Relaxed structures from a DFT study of AlMe3 adsorbed on InP(100)-(2×2), ending in P dimers with one H each

They can include metastable forms and reference structures, such as a clean host or a free molecule. Learned potentials proposed many of the starting structures, and made any amorphous part.

A slab (AlC3H17In32P40), relaxed in r2SCAN+rVV10 with the first 36 atoms held:
93
Lattice="11.7716 0 0 0 11.7716 0 0 0 35" pbc="T T F"
H 9.888 3.954 5
H 4.827 4.875 5
H 4.002 9.84 5
H 10.713 10.761 5
P 0.841 0.858 5.992
P 7.988 2.084 5.992
P 6.727 6.744 5.992
P 2.102 7.97 5.992
P 9.548 3.659 6.342
P 5.167 5.169 6.342
P 3.662 9.545 6.342
P 11.052 11.055 6.342
In 8.865 0.208 7.516
In 11.735 2.735 7.516
In 6.096 2.969 7.502
In 8.619 5.86 7.502
In 2.979 6.093 7.516
In 5.849 8.621 7.516
In 0.21 8.854 7.502
In 2.733 11.746 7.502
P 4.414 1.472 8.81
P 10.3 7.357 8.81
P 1.472 4.414 8.851
P 7.357 10.3 8.851
P 7.357 4.414 9.139
P 1.472 10.3 9.139
P 10.3 1.472 9.177
P 4.414 7.357 9.177
In 0 0 10.48
In 5.886 0 10.48
In 2.943 2.943 10.48
In 8.829 2.943 10.48
In 0 5.886 10.48
In 5.886 5.886 10.48
In 2.943 8.829 10.48
In 8.829 8.829 10.48
P 1.539 1.421 11.949
P 4.468 4.343 11.947
P 10.349 10.234 11.946
P 4.361 10.371 11.946
P 7.288 1.526 11.963
P 10.247 4.483 11.951
P 7.432 7.301 11.95
P 1.398 7.413 11.96
In 2.932 5.864 13.246
In 5.906 8.853 13.237
In 0 2.95 13.251
In 8.825 11.757 13.262
In 2.965 0.017 13.579
In 5.858 2.939 13.597
In 8.85 5.893 13.591
In 11.741 8.828 13.589
P 10.323 1.449 14.64
P 4.435 7.349 14.597
P 1.471 4.403 14.658
P 7.357 10.3 14.668
P 7.36 4.415 15.139
P 1.462 10.323 15.112
P 4.404 1.474 15.182
P 10.28 7.373 15.182
In 8.895 2.681 16.336
In 0.175 5.776 16.342
In 5.832 6.151 16.345
In 3.052 8.65 16.272
In 11.705 0.227 16.411
In 2.669 2.99 16.387
In 8.567 8.909 16.408
In 6.132 11.715 16.375
P 11.031 3.646 17.549
P 3.687 5.149 17.526
P 5.159 9.556 17.534
P 9.527 11.073 17.562
P 2.13 6.731 17.688
P 7.969 0.87 17.893
P 0.828 2.096 17.927
P 6.704 7.984 17.911
H 0.288 9.362 18.135
H 1.812 10.099 18.665
H 10.696 4.001 18.876
H 3.962 4.922 18.896
H 4.77 9.854 18.861
H 9.853 10.761 18.901
C 0.947 9.513 19.001
H 10.843 6.705 19.55
H 0.4 10.146 19.71
Al 1.42 7.765 19.864
C 11.603 6.691 20.342
H 0.077 5.641 20.535
H 3.924 8.075 20.5
C 3.022 7.717 21.007
H 11.112 7.068 21.245
H 3.241 6.708 21.37
H 2.894 8.345 21.896

A slab (AlC3H17In32P40), relaxed in r2SCAN+rVV10 with the first 36 atoms held:
93
Lattice="11.7716 0 0 0 11.7716 0 0 0 35" pbc="T T F"
H 9.888 3.954 5
H 4.827 4.875 5
H 4.002 9.84 5
H 10.713 10.761 5
P 0.841 0.858 5.992
P 7.988 2.084 5.992
P 6.727 6.744 5.992
P 2.102 7.97 5.992
P 9.548 3.659 6.342
P 5.167 5.169 6.342
P 3.662 9.545 6.342
P 11.052 11.055 6.342
In 8.865 0.208 7.516
In 11.735 2.735 7.516
In 6.096 2.969 7.502
In 8.619 5.86 7.502
In 2.979 6.093 7.516
In 5.849 8.621 7.516
In 0.21 8.854 7.502
In 2.733 11.746 7.502
P 4.414 1.472 8.81
P 10.3 7.357 8.81
P 1.472 4.414 8.851
P 7.357 10.3 8.851
P 7.357 4.414 9.139
P 1.472 10.3 9.139
P 10.3 1.472 9.177
P 4.414 7.357 9.177
In 0 0 10.48
In 5.886 0 10.48
In 2.943 2.943 10.48
In 8.829 2.943 10.48
In 0 5.886 10.48
In 5.886 5.886 10.48
In 2.943 8.829 10.48
In 8.829 8.829 10.48
P 4.464 4.347 11.946
P 10.248 4.484 11.946
P 7.426 7.306 11.949
P 10.355 10.228 11.947
P 1.547 1.414 11.95
P 7.285 1.526 11.96
P 1.403 7.411 11.963
P 4.361 10.368 11.951
In 0.022 2.966 13.237
In 8.818 11.749 13.247
In 2.941 5.871 13.261
In 5.888 8.836 13.251
In 2.965 0.006 13.591
In 5.856 2.942 13.59
In 8.852 5.901 13.58
In 11.745 8.824 13.598
P 10.323 1.461 14.597
P 4.437 7.336 14.639
P 1.475 4.412 14.667
P 7.358 10.287 14.659
P 7.349 4.435 15.114
P 1.476 10.299 15.14
P 4.396 1.485 15.182
P 10.293 7.358 15.183
In 11.72 0.264 16.344
In 8.94 2.763 16.272
In 3.012 8.566 16.34
In 6.064 11.66 16.343
In 2.683 3.021 16.408
In 0.251 5.827 16.376
In 5.822 6.115 16.406
In 8.557 8.873 16.387
P 11.049 3.668 17.533
P 9.578 11.031 17.524
P 3.647 5.184 17.559
P 5.148 9.53 17.552
P 8.021 0.841 17.687
P 0.821 2.096 17.911
P 2.089 6.752 17.896
P 6.717 7.98 17.927
H 6.225 3.484 18.199
H 7.759 4.214 18.708
H 10.66 3.967 18.859
H 3.978 4.873 18.897
H 4.814 9.883 18.88
H 9.853 10.803 18.894
C 6.9 3.625 19.055
H 5.022 0.822 19.654
H 6.366 4.253 19.779
Al 7.386 1.867 19.889
C 5.81 0.799 20.418
H 9.931 2.079 20.406
H 6.06 11.519 20.595
C 9.036 1.78 20.963
H 9.223 0.768 21.338
H 5.352 1.17 21.342
H 8.983 2.431 21.842

A slab (AlC3H17In32P40), relaxed in r2SCAN+rVV10 with the first 36 atoms held:
93
Lattice="11.7716 0 0 0 11.7716 0 0 0 35" pbc="T T F"
H 9.888 3.954 5
H 4.827 4.875 5
H 4.002 9.84 5
H 10.713 10.761 5
P 0.841 0.858 5.992
P 7.988 2.084 5.992
P 6.727 6.744 5.992
P 2.102 7.97 5.992
P 9.548 3.659 6.342
P 5.167 5.169 6.342
P 3.662 9.545 6.342
P 11.052 11.055 6.342
In 8.865 0.208 7.516
In 11.735 2.735 7.516
In 6.096 2.969 7.502
In 8.619 5.86 7.502
In 2.979 6.093 7.516
In 5.849 8.621 7.516
In 0.21 8.854 7.502
In 2.733 11.746 7.502
P 4.414 1.472 8.81
P 10.3 7.357 8.81
P 1.472 4.414 8.851
P 7.357 10.3 8.851
P 7.357 4.414 9.139
P 1.472 10.3 9.139
P 10.3 1.472 9.177
P 4.414 7.357 9.177
In 0 0 10.48
In 5.886 0 10.48
In 2.943 2.943 10.48
In 8.829 2.943 10.48
In 0 5.886 10.48
In 5.886 5.886 10.48
In 2.943 8.829 10.48
In 8.829 8.829 10.48
P 4.463 4.349 11.946
P 10.246 4.486 11.946
P 7.424 7.308 11.949
P 10.354 10.23 11.947
P 1.546 1.416 11.95
P 7.284 1.527 11.96
P 1.402 7.413 11.964
P 4.36 10.369 11.951
In 0.021 2.969 13.237
In 8.817 11.75 13.246
In 2.94 5.873 13.262
In 5.886 8.836 13.252
In 2.963 0.008 13.591
In 5.855 2.944 13.588
In 8.851 5.904 13.578
In 11.743 8.826 13.598
P 10.321 1.464 14.596
P 4.437 7.336 14.641
P 1.471 4.417 14.667
P 7.355 10.291 14.659
P 7.348 4.439 15.11
P 1.474 10.302 15.14
P 4.393 1.49 15.181
P 10.289 7.362 15.184
In 11.717 0.267 16.344
In 8.938 2.767 16.27
In 3.008 8.566 16.338
In 6.058 11.664 16.341
In 2.68 3.027 16.408
In 0.245 5.83 16.376
In 5.821 6.113 16.412
In 8.552 8.878 16.389
P 11.046 3.67 17.533
P 9.572 11.038 17.528
P 3.641 5.19 17.562
P 5.144 9.534 17.55
P 8.013 0.848 17.684
P 0.819 2.099 17.911
P 2.082 6.756 17.895
P 6.712 7.984 17.929
H 6.172 3.52 18.138
H 7.72 4.243 18.616
H 10.655 3.966 18.86
H 3.968 4.875 18.9
H 4.809 9.891 18.877
H 9.845 10.813 18.899
C 6.86 3.668 18.982
H 4.967 0.885 19.593
H 6.341 4.313 19.702
Al 7.334 1.923 19.856
C 5.742 0.87 20.37
H 9.868 2.099 20.402
H 5.979 11.592 20.57
C 8.957 1.888 20.973
H 5.271 1.262 21.279
H 9.106 0.918 21.456
H 8.912 2.633 21.774

A slab (AlC3H17In32P40), relaxed in r2SCAN+rVV10 with the first 36 atoms held:
93
Lattice="11.7716 0 0 0 11.7716 0 0 0 35" pbc="T T F"
H 9.888 3.954 5
H 4.827 4.875 5
H 4.002 9.84 5
H 10.713 10.761 5
P 0.841 0.858 5.992
P 7.988 2.084 5.992
P 6.727 6.744 5.992
P 2.102 7.97 5.992
P 9.548 3.659 6.342
P 5.167 5.169 6.342
P 3.662 9.545 6.342
P 11.052 11.055 6.342
In 8.865 0.208 7.516
In 11.735 2.735 7.516
In 6.096 2.969 7.502
In 8.619 5.86 7.502
In 2.979 6.093 7.516
In 5.849 8.621 7.516
In 0.21 8.854 7.502
In 2.733 11.746 7.502
P 4.414 1.472 8.81
P 10.3 7.357 8.81
P 1.472 4.414 8.851
P 7.357 10.3 8.851
P 7.357 4.414 9.139
P 1.472 10.3 9.139
P 10.3 1.472 9.177
P 4.414 7.357 9.177
In 0 0 10.48
In 5.886 0 10.48
In 2.943 2.943 10.48
In 8.829 2.943 10.48
In 0 5.886 10.48
In 5.886 5.886 10.48
In 2.943 8.829 10.48
In 8.829 8.829 10.48
P 7.289 1.524 11.949
P 4.468 4.345 11.946
P 10.245 4.485 11.947
P 4.363 10.366 11.946
P 1.543 1.415 11.96
P 7.428 7.305 11.963
P 1.398 7.416 11.95
P 10.352 10.231 11.951
In 0.007 2.961 13.246
In 2.937 5.877 13.238
In 5.899 8.855 13.261
In 8.806 11.744 13.251
In 2.974 0.003 13.59
In 5.866 2.931 13.58
In 8.858 5.892 13.596
In 11.745 8.817 13.59
P 10.287 1.471 14.609
P 1.463 4.435 14.647
P 4.412 7.36 14.619
P 7.334 10.323 14.687
P 7.357 4.406 15.13
P 1.485 10.281 15.133
P 4.435 1.462 15.166
P 10.3 7.361 15.188
In 11.655 0.176 16.302
In 8.875 2.672 16.344
In 2.76 3.049 16.317
In 5.825 6.133 16.334
In 0.266 5.838 16.384
In 3.026 8.569 16.369
In 8.565 8.893 16.376
In 6.113 11.707 16.45
P 11.017 3.681 17.522
P 3.682 5.172 17.534
P 9.54 11.044 17.55
P 5.175 9.517 17.563
P 0.818 2.115 17.689
P 8.002 0.852 17.924
P 2.119 6.726 17.912
P 6.733 7.949 17.893
H 3.372 0.212 18.196
H 4.162 1.714 18.712
H 10.754 3.922 18.891
H 4.018 4.82 18.863
H 4.832 9.811 18.902
H 9.927 10.745 18.877
C 3.538 0.878 19.055
H 0.669 10.895 19.736
H 4.14 0.317 19.779
Al 1.808 1.45 19.895
H 2.178 3.981 20.376
C 0.669 11.713 20.466
H 11.398 0.241 20.619
C 1.821 3.117 20.946
H 0.826 3.376 21.322
H 1.011 11.282 21.413
H 2.471 3.031 21.823

A slab (AlC3H17In32P40), relaxed in r2SCAN+rVV10 with the first 36 atoms held:
93
Lattice="11.7716 0 0 0 11.7716 0 0 0 35" pbc="T T F"
H 9.888 3.954 5
H 4.827 4.875 5
H 4.002 9.84 5
H 10.713 10.761 5
P 0.841 0.858 5.992
P 7.988 2.084 5.992
P 6.727 6.744 5.992
P 2.102 7.97 5.992
P 9.548 3.659 6.342
P 5.167 5.169 6.342
P 3.662 9.545 6.342
P 11.052 11.055 6.342
In 8.865 0.208 7.516
In 11.735 2.735 7.516
In 6.096 2.969 7.502
In 8.619 5.86 7.502
In 2.979 6.093 7.516
In 5.849 8.621 7.516
In 0.21 8.854 7.502
In 2.733 11.746 7.502
P 4.414 1.472 8.81
P 10.3 7.357 8.81
P 1.472 4.414 8.851
P 7.357 10.3 8.851
P 7.357 4.414 9.139
P 1.472 10.3 9.139
P 10.3 1.472 9.177
P 4.414 7.357 9.177
In 0 0 10.48
In 5.886 0 10.48
In 2.943 2.943 10.48
In 8.829 2.943 10.48
In 0 5.886 10.48
In 5.886 5.886 10.48
In 2.943 8.829 10.48
In 8.829 8.829 10.48
P 4.469 4.343 11.946
P 10.246 4.484 11.945
P 10.354 10.231 11.945
P 4.361 10.37 11.947
P 1.543 1.416 11.959
P 7.286 1.526 11.957
P 7.427 7.304 11.957
P 1.401 7.411 11.956
In 0.008 2.964 13.246
In 2.935 5.864 13.246
In 8.818 11.75 13.247
In 5.894 8.85 13.25
In 2.973 0.006 13.594
In 5.861 2.94 13.591
In 8.856 5.892 13.589
In 11.741 8.819 13.587
P 10.296 1.475 14.614
P 4.418 7.351 14.614
P 1.467 4.417 14.663
P 7.363 10.296 14.666
P 7.359 4.418 15.133
P 1.47 10.294 15.127
P 4.419 1.473 15.183
P 10.298 7.357 15.178
In 11.698 0.238 16.327
In 8.883 2.682 16.345
In 3.007 8.571 16.332
In 2.697 3.012 16.373
In 0.255 5.834 16.383
In 5.817 6.137 16.353
In 8.575 8.887 16.393
In 6.144 11.708 16.378
P 11.068 3.636 17.513
P 3.67 5.169 17.531
P 5.143 9.556 17.516
P 9.559 11.046 17.529
P 8.005 0.841 17.899
P 0.843 2.068 17.875
P 2.114 6.737 17.894
P 6.696 7.994 17.896
H 9.71 6.776 18.2
H 7.351 4.497 18.262
H 10.778 3.93 18.88
H 4.016 4.852 18.866
H 4.791 9.871 18.85
H 9.915 10.737 18.864
C 9.894 6.724 19.28
C 7.414 4.444 19.355
H 10.971 6.824 19.446
H 7.171 3.422 19.653
H 6.622 5.103 19.732
H 9.407 7.606 19.713
Al 9.146 5.072 20.03
H 9.904 3.095 21.483
C 9.98 4.183 21.555
H 11.034 4.439 21.681
H 9.47 4.466 22.483

A slab (AlC3H17In32P40), relaxed in r2SCAN+rVV10 with the first 36 atoms held:
93
Lattice="11.7716 0 0 0 11.7716 0 0 0 35" pbc="T T F"
H 9.888 3.954 5
H 4.827 4.875 5
H 4.002 9.84 5
H 10.713 10.761 5
P 0.841 0.858 5.992
P 7.988 2.084 5.992
P 6.727 6.744 5.992
P 2.102 7.97 5.992
P 9.548 3.659 6.342
P 5.167 5.169 6.342
P 3.662 9.545 6.342
P 11.052 11.055 6.342
In 8.865 0.208 7.516
In 11.735 2.735 7.516
In 6.096 2.969 7.502
In 8.619 5.86 7.502
In 2.979 6.093 7.516
In 5.849 8.621 7.516
In 0.21 8.854 7.502
In 2.733 11.746 7.502
P 4.414 1.472 8.81
P 10.3 7.357 8.81
P 1.472 4.414 8.851
P 7.357 10.3 8.851
P 7.357 4.414 9.139
P 1.472 10.3 9.139
P 10.3 1.472 9.177
P 4.414 7.357 9.177
In 0 0 10.48
In 5.886 0 10.48
In 2.943 2.943 10.48
In 8.829 2.943 10.48
In 0 5.886 10.48
In 5.886 5.886 10.48
In 2.943 8.829 10.48
In 8.829 8.829 10.48
P 4.473 4.34 11.939
P 10.256 4.459 11.949
P 1.394 7.418 11.949
P 1.518 1.426 11.955
P 7.293 1.52 11.962
P 7.418 7.327 11.957
P 10.35 10.234 11.956
P 4.386 10.36 11.951
In 2.933 5.868 13.22
In 11.74 2.919 13.299
In 5.941 8.892 13.302
In 8.82 11.753 13.269
In 2.957 0.001 13.546
In 8.861 5.902 13.545
In 5.861 2.934 13.585
In 11.745 8.821 13.598
P 1.466 4.415 14.632
P 4.416 7.364 14.583
P 10.285 1.411 14.72
P 7.42 10.319 14.768
P 4.371 1.474 15.132
P 7.353 4.455 15.082
P 1.503 10.299 15.102
P 10.3 7.322 15.15
In 8.915 2.807 16.326
In 2.676 3.012 16.345
In 0.263 5.823 16.348
In 5.814 6.152 16.304
In 3.009 8.566 16.307
In 11.723 0.153 16.419
In 6.022 11.688 16.367
In 8.674 8.873 16.456
P 11.079 3.664 17.534
P 3.666 5.174 17.5
P 5.154 9.508 17.532
P 10.077 10.535 17.838
P 7.512 1.337 17.867
P 0.852 2.091 17.875
P 2.111 6.739 17.866
P 6.719 7.955 17.872
H 5.778 3.075 18.02
H 10.938 9.69 18.583
C 6.364 2.505 18.744
H 4.012 4.864 18.837
H 10.73 3.977 18.869
H 4.808 9.824 18.867
H 5.683 1.948 19.388
H 6.936 3.201 19.36
Al 8.802 0.045 19.489
H 7.087 9.884 19.925
H 10.744 1.739 19.966
C 9.939 1.263 20.53
C 7.57 10.672 20.506
H 9.34 2.057 20.989
H 6.78 11.27 20.974
H 8.112 10.18 21.32
H 10.409 0.712 21.352
